Relaxed point defects in MgCd2Se2S (Cmc21)

Each is one defect in a periodic cell, named by the atoms that it adds and removes. Nearby atoms may have rearranged, and its site needn't be the most stable one. Unless it was free, the lattice is the bulk crystal's, which may come from another functional.

One interstitial Hg atom (Cd16HgMg8S8Se16, charge +2), relaxed in r2SCAN+rVV10:
49
Lattice="0 -7.286 6.8435 0 -7.286 -6.8435 12.6791 0 0" pbc="T T T"
Se 2.073 -9.529 -4.351
S 12.629 -6.157 -4.413
S 6.378 -9.757 -4.309
Se 10.676 -9.649 -4.328
Se 8.288 -6.002 -4.325
Se 4.266 -5.985 -3.734
Cd 10.584 -4.903 -3.565
Cd 8.465 -8.508 -3.514
Cd 1.82 -4.807 -3.459
Cd 4.328 -8.667 -3.379
Mg 12.671 -8.366 -3.417
Mg 6.476 -4.678 -3.097
Se 1.905 -12.053 -0.974
S 6.416 -12.016 -1.028
S 0.027 -8.357 -0.996
S 0.032 -1.078 -0.986
Se 10.698 -12.118 -0.889
Se 8.461 -8.496 -0.884
Se 10.655 -4.868 -0.928
Se 4.367 -1.329 -0.933
Se 8.425 -1.253 -0.882
Se 2.029 -4.876 -0.819
Se 4.364 -8.546 -0.746
S 6.41 -4.706 -0.708
Cd 4.307 -5.984 -0.191
Cd 8.559 -13.34 -0.133
Cd 2.036 -9.559 -0.092
Cd 10.707 -9.615 -0.08
Cd 10.7 -2.372 -0.122
Cd 2.043 -2.331 -0.145
Mg 12.669 -13.451 0.008
Mg 6.476 -9.731 0.01
Mg 12.64 -6.154 -0.013
Cd 8.491 -6.018 -0.023
Mg 6.434 -2.434 0.117
Hg 5.246 -12.838 0.916
S 6.428 -9.904 2.444
S 12.593 -6.172 2.408
Se 10.673 -9.67 2.546
Se 2.013 -9.64 2.537
Se 4.19 -6.046 2.586
Se 8.377 -6.043 2.605
Cd 4.357 -8.724 3.192
Mg 6.32 -4.768 3.237
Cd 1.806 -4.735 3.153
Cd 8.434 -8.563 3.318
Cd 10.618 -4.858 3.32
Mg 12.661 -8.363 3.437
Cd 3.933 -6.169 5.276

One interstitial Hg atom (Cd16HgMg8S8Se16), relaxed in r2SCAN+rVV10:
49
Lattice="0 -7.286 6.8435 0 -7.286 -6.8435 12.6791 0 0" pbc="T T T"
Hg 2.19 -7.274 -5.601
S 6.325 -9.789 -4.407
Se 10.653 -9.649 -4.32
S 12.485 -6.068 -4.323
Se 8.347 -6.04 -4.337
Se 2.028 -9.899 -4.234
Se 4.464 -5.929 -4.222
Cd 8.38 -8.552 -3.551
Cd 2.024 -4.896 -3.591
Cd 4.28 -8.549 -3.539
Mg 0.019 -8.385 -3.469
Cd 10.491 -4.824 -3.45
Mg 6.468 -4.671 -3.341
S 6.387 -12.014 -1.019
S 12.667 -8.398 -1.028
Se 4.336 -1.293 -0.972
S 12.631 -1.152 -1.045
Se 2.052 -12.169 -0.922
Se 10.664 -12.183 -0.922
Se 4.318 -8.551 -0.898
Se 8.384 -8.538 -0.909
Se 2.046 -4.977 -0.94
S 6.382 -4.737 -0.928
Se 8.366 -1.239 -0.892
Se 10.624 -4.894 -0.825
Cd 4.402 -13.279 -0.155
Cd 2.026 -9.651 -0.193
Cd 2.016 -2.484 -0.178
Cd 8.409 -13.288 -0.137
Cd 10.646 -9.666 -0.147
Cd 4.338 -6.027 -0.15
Cd 8.383 -6.044 -0.075
Cd 10.617 -2.363 -0.119
Mg 12.645 -13.469 0.008
Mg 6.363 -9.802 -0.02
Mg 12.668 -6.191 -0.032
Mg 6.346 -2.503 0.007
S 6.403 -9.802 2.408
S 12.645 -6.238 2.397
Se 2.031 -9.671 2.472
Se 10.59 -9.644 2.494
Se 4.343 -6.078 2.496
Se 8.383 -5.968 2.556
Cd 4.329 -8.607 3.234
Cd 8.376 -8.477 3.306
Cd 2.037 -5.12 3.32
Cd 10.682 -4.888 3.274
Mg 12.647 -8.454 3.377
Mg 6.319 -4.737 3.389

One interstitial Hg atom (Cd32HgMg16S16Se32, charge +1, atomic moments summing to 0.7 μB), relaxed in r2SCAN+rVV10:
97
Lattice="0 -14.572 0 -12.6791 -7.286 0 0 -7.286 -13.687" pbc="T T T"
S -12.67 -20.749 -11.262
S -6.339 -17.113 -11.256
S -6.339 -9.807 -11.26
S -0.008 -6.176 -11.262
Se -10.651 -24.226 -11.169
Se -8.38 -20.601 -11.176
Se -4.299 -20.6 -11.175
Se -10.655 -16.953 -11.165
Se -2.024 -16.954 -11.165
Se -8.375 -13.308 -11.153
Se -4.304 -13.307 -11.153
Se -2.028 -9.655 -11.169
Cd -10.655 -12.186 -10.452
Cd -2.023 -12.186 -10.452
Cd -8.378 -23.126 -10.407
Cd -10.64 -19.482 -10.407
Cd -2.038 -19.482 -10.407
Cd -8.38 -15.848 -10.441
Cd -4.298 -15.847 -10.44
Cd -4.3 -8.553 -10.407
Mg -6.34 -19.352 -10.304
Mg -12.678 -15.681 -10.273
Mg -0.001 -15.682 -10.273
Mg -6.34 -12.03 -10.291
S -6.339 -19.423 -7.869
Se -8.375 -23.147 -7.757
Se -10.631 -19.486 -7.756
Se -2.048 -19.486 -7.756
Se -8.378 -15.854 -7.768
Se -4.301 -15.852 -7.767
S -12.667 -15.681 -7.838
S -0.013 -15.681 -7.838
Se -10.744 -12.149 -7.789
Se -1.934 -12.149 -7.789
S -6.34 -12.031 -7.849
Se -4.304 -8.574 -7.757
Cd -8.507 -13.221 -7.09
Cd -4.172 -13.219 -7.09
Cd -10.654 -24.204 -6.975
Cd -8.391 -20.633 -6.973
Cd -4.288 -20.632 -6.973
Cd -10.655 -16.968 -6.983
Cd -2.025 -16.967 -6.983
Cd -2.026 -9.632 -6.975
Mg -6.34 -17.241 -6.898
Mg -12.641 -20.754 -6.845
Mg -6.34 -9.807 -6.847
Mg -0.038 -6.182 -6.845
Hg -6.338 -14.607 -5.666
S -12.648 -20.746 -4.413
S -6.338 -17.18 -4.38
S -6.339 -9.817 -4.412
S -0.029 -6.174 -4.413
Se -8.371 -20.616 -4.325
Se -10.668 -16.967 -4.334
Se -2.01 -16.968 -4.334
Se -8.466 -13.267 -4.283
Se -4.213 -13.264 -4.282
Se -10.649 -9.643 -4.329
Se -2.03 -9.644 -4.329
Se -4.308 -6.044 -4.326
Cd -10.617 -19.49 -3.536
Cd -8.44 -15.884 -3.486
Cd -4.236 -15.881 -3.486
Cd -10.773 -12.125 -3.498
Cd -1.903 -12.125 -3.498
Cd -8.373 -8.562 -3.536
Cd -4.306 -8.562 -3.537
Cd -2.061 -4.919 -3.536
Mg -12.677 -22.964 -3.42
Mg -6.339 -19.42 -3.381
Mg -6.34 -12.021 -3.406
Mg -0.002 -8.392 -3.42
S -6.34 -12.054 -0.984
S -0.001 -8.406 -0.991
S -6.339 -4.783 -0.961
S 0.001 -1.12 -0.991
Se -10.643 -19.485 -0.892
Se -8.373 -15.846 -0.869
Se -4.305 -15.845 -0.869
Se -10.654 -12.193 -0.875
Se -2.024 -12.193 -0.875
Se -8.372 -8.561 -0.891
Se -4.307 -8.56 -0.891
Se -2.036 -4.914 -0.892
Cd -10.657 -16.96 -0.124
Cd -8.38 -13.307 -0.13
Cd -4.299 -13.307 -0.13
Cd -10.643 -9.658 -0.123
Cd -2.035 -9.658 -0.123
Cd -8.384 -6.037 -0.117
Cd -4.294 -6.037 -0.117
Cd -2.022 -2.388 -0.124
Mg -12.672 -20.756 -0.004
Mg -6.339 -17.123 0
Mg -6.339 -9.825 -0.006
Mg -0.007 -6.184 -0.005

One interstitial Hg atom (Cd16HgMg8S8Se16, charge +2), relaxed in HSE06:
49
Lattice="0 -7.286 6.8435 0 -7.286 -6.8435 12.6791 0 0" pbc="T T T"
S 12.628 -6.152 -4.411
S 6.377 -9.759 -4.31
Se 10.674 -9.648 -4.329
Se 2.068 -9.537 -4.346
Se 8.292 -6.004 -4.328
Se 4.28 -5.984 -3.736
Cd 10.581 -4.898 -3.566
Cd 8.466 -8.509 -3.515
Cd 1.829 -4.811 -3.464
Cd 4.328 -8.664 -3.387
Mg 12.669 -8.362 -3.416
Mg 6.484 -4.68 -3.093
Se 1.898 -12.053 -0.983
S 6.407 -12.019 -1.013
S 0.026 -8.359 -0.992
S 0.029 -1.081 -0.985
Se 10.701 -12.118 -0.893
Se 8.462 -8.495 -0.885
Se 10.652 -4.87 -0.928
Se 4.365 -1.333 -0.943
Se 8.426 -1.256 -0.881
Se 4.358 -8.542 -0.756
Se 2.031 -4.872 -0.827
S 6.406 -4.71 -0.708
Cd 4.304 -5.984 -0.189
Cd 8.566 -13.343 -0.135
Cd 2.033 -9.562 -0.09
Cd 10.705 -9.615 -0.081
Cd 10.698 -2.376 -0.122
Cd 2.041 -2.33 -0.143
Mg 12.668 -13.454 0.007
Mg 6.473 -9.724 0.011
Mg 12.643 -6.15 -0.016
Cd 8.489 -6.017 -0.02
Mg 6.433 -2.438 0.115
Hg 5.253 -12.819 0.933
S 6.427 -9.905 2.448
S 12.595 -6.165 2.408
Se 10.672 -9.666 2.544
Se 2.009 -9.642 2.538
Se 4.199 -6.05 2.595
Se 8.38 -6.045 2.605
Cd 4.353 -8.731 3.19
Mg 6.326 -4.768 3.239
Cd 1.809 -4.739 3.154
Cd 8.436 -8.564 3.325
Cd 10.617 -4.856 3.318
Mg 12.659 -8.357 3.437
Cd 3.93 -6.173 5.267

One interstitial Hg atom (Cd16HgMg8S8Se16, charge +1, atomic moments summing to 0.7 μB), relaxed in HSE06:
49
Lattice="0 -7.286 6.8435 0 -7.286 -6.8435 12.6791 0 0" pbc="T T T"
Hg 6.343 -7.326 -5.663
S 6.344 -9.86 -4.384
S 0 -6.184 -4.412
Se 2.02 -9.667 -4.339
Se 10.666 -9.667 -4.338
Se 4.226 -5.996 -4.291
Se 8.457 -5.993 -4.295
Cd 4.236 -8.594 -3.475
Cd 8.453 -8.59 -3.477
Cd 1.934 -4.843 -3.503
Cd 10.748 -4.845 -3.496
Mg 0.003 -8.403 -3.42
Mg 6.341 -4.753 -3.428
S 6.341 -12.044 -0.991
S 0.002 -8.382 -0.993
S 6.342 -4.856 -1.006
S 0.003 -1.121 -0.992
Se 1.952 -12.144 -0.942
Se 10.733 -12.142 -0.941
Se 4.298 -8.572 -0.863
Se 8.385 -8.572 -0.864
Se 2.039 -4.905 -0.882
Se 10.646 -4.905 -0.876
Se 4.306 -1.277 -0.914
Se 8.378 -1.276 -0.915
Cd 4.168 -13.221 -0.239
Cd 8.516 -13.22 -0.241
Cd 2.01 -9.642 -0.111
Cd 10.672 -9.641 -0.106
Cd 4.283 -6.052 -0.116
Cd 8.401 -6.052 -0.117
Mg 6.342 -2.669 -0.055
Cd 2.028 -2.382 -0.137
Cd 10.656 -2.381 -0.136
Mg 0.002 -13.488 0.004
Mg 6.341 -9.823 0
Mg 0.004 -6.17 -0.004
S 6.343 -9.825 2.434
S 0.003 -6.168 2.422
Se 10.659 -9.651 2.53
Se 2.027 -9.648 2.526
Se 4.297 -6.034 2.529
Se 8.389 -6.034 2.527
Cd 4.307 -8.56 3.268
Cd 8.379 -8.559 3.267
Cd 2.028 -4.901 3.252
Cd 10.657 -4.901 3.253
Mg 0.003 -8.373 3.419
Mg 6.343 -4.825 3.426

One interstitial Hg atom (Cd16HgMg8S8Se16), loosely relaxed in HSE06:
49
Lattice="0 -7.286 6.8435 0 -7.286 -6.8435 12.6791 0 0" pbc="T T T"
Hg 2.191 -7.279 -5.603
S 6.33 -9.791 -4.411
Se 10.644 -9.65 -4.319
S 12.505 -6.073 -4.326
Se 8.346 -6.031 -4.335
Se 2.036 -9.869 -4.247
Se 4.437 -5.944 -4.236
Cd 2.02 -4.879 -3.58
Cd 4.293 -8.556 -3.527
Cd 8.376 -8.544 -3.549
Mg 0.012 -8.388 -3.465
Cd 10.503 -4.832 -3.458
Mg 6.446 -4.68 -3.352
S 6.395 -12.011 -1.021
S 12.669 -8.401 -1.022
Se 4.324 -1.289 -0.959
S 12.635 -1.155 -1.043
Se 2.06 -12.19 -0.914
Se 10.658 -12.179 -0.927
Se 4.317 -8.551 -0.889
Se 8.387 -8.535 -0.909
Se 2.049 -4.986 -0.934
S 6.382 -4.736 -0.934
Se 8.367 -1.238 -0.894
Se 10.621 -4.889 -0.833
Cd 4.416 -13.277 -0.163
Cd 2.027 -9.662 -0.195
Cd 2.012 -2.498 -0.186
Cd 8.412 -13.289 -0.133
Cd 10.646 -9.668 -0.144
Cd 4.343 -6.027 -0.147
Cd 8.382 -6.04 -0.075
Cd 10.618 -2.361 -0.118
Mg 12.637 -13.469 0.004
Mg 6.366 -9.801 -0.018
Mg 12.663 -6.191 -0.032
Mg 6.344 -2.502 0.002
S 6.398 -9.803 2.41
S 12.655 -6.236 2.401
Se 2.034 -9.662 2.468
Se 10.587 -9.648 2.499
Se 4.339 -6.08 2.496
Se 8.383 -5.968 2.556
Cd 4.329 -8.604 3.244
Cd 8.373 -8.477 3.306
Cd 2.042 -5.102 3.319
Cd 10.686 -4.888 3.272
Mg 12.645 -8.455 3.379
Mg 6.318 -4.738 3.387
